Relaxed point defects in Al4Sb2Te2Se (Cc)

Each is one defect in a periodic cell, named by the atoms that it adds and removes. Nearby atoms may have rearranged, and its site needn't be the most stable one. Unless it was free, the lattice is the bulk crystal's, which may come from another functional.

Mg in place of one Al atom (Al23MgSb12Se6Te12, charge -1), relaxed in r2SCAN+rVV10:
54
Lattice="4.2161 -7.2917 -6.9666 10.5129 3.6458 -0.0127 6.2968 -10.9375 6.9539" pbc="T T T"
Al 8.425 -6.782 -4.398
Al 10.742 -3.169 -4.385
Al 6.288 -10.373 -4.312
Al 12.5 -6.374 -4.257
Sb 8.481 -11.57 -3.572
Te 6.088 -7.805 -3.592
Sb 8.473 -4.288 -3.552
Sb 10.559 -7.959 -3.463
Te 14.577 -7.956 -3.528
Te 4.093 -4.333 -3.522
Se 12.664 -4.176 -3.494
Sb 10.542 -0.692 -3.455
Al 16.808 -11.434 -0.955
Al 6.299 -0.519 -0.954
Al 8.633 -11.387 -0.945
Al 14.671 -7.855 -0.862
Al 6.307 -7.791 -0.906
Al 8.606 -4.078 -0.905
Al 10.433 -15.442 -0.814
Al 10.402 -8.107 -0.836
Al 4.201 -4.21 -0.845
Al 10.421 -0.848 -0.791
Sb 16.878 -13.931 -0.083
Te 14.488 -10.407 -0.126
Sb 6.366 -10.298 -0.06
Te 3.978 -6.77 -0.118
Sb 6.365 -2.973 -0.057
Te 3.979 0.514 -0.116
Se 10.533 -17.618 0.029
Sb 8.448 -13.869 0.009
Te 12.508 -13.888 -0.049
Se 10.496 -10.296 0.003
Te 12.495 -6.58 -0.034
Te 1.991 -2.956 -0.025
Se 10.513 -3.036 0.013
Sb 8.432 0.715 0.034
Sb 8.441 -6.56 0.053
Al 14.703 -10.406 2.548
Al 12.583 -14.002 2.619
Al 6.54 -10.481 2.585
Al 4.198 -6.765 2.578
Al 12.564 -6.711 2.63
Al 8.32 -13.727 2.668
Al 8.411 -6.493 2.725
Mg 6.783 -3.269 2.678
Te 12.372 -11.446 3.317
Te 12.379 -4.154 3.333
Te 10.452 -8.116 3.425
Sb 14.769 -7.914 3.414
Se 8.408 -11.558 3.522
Sb 6.352 -8.004 3.499
Se 8.689 -4.448 3.697
Al 10.472 -7.884 6.089
Al 14.947 -7.745 6.064
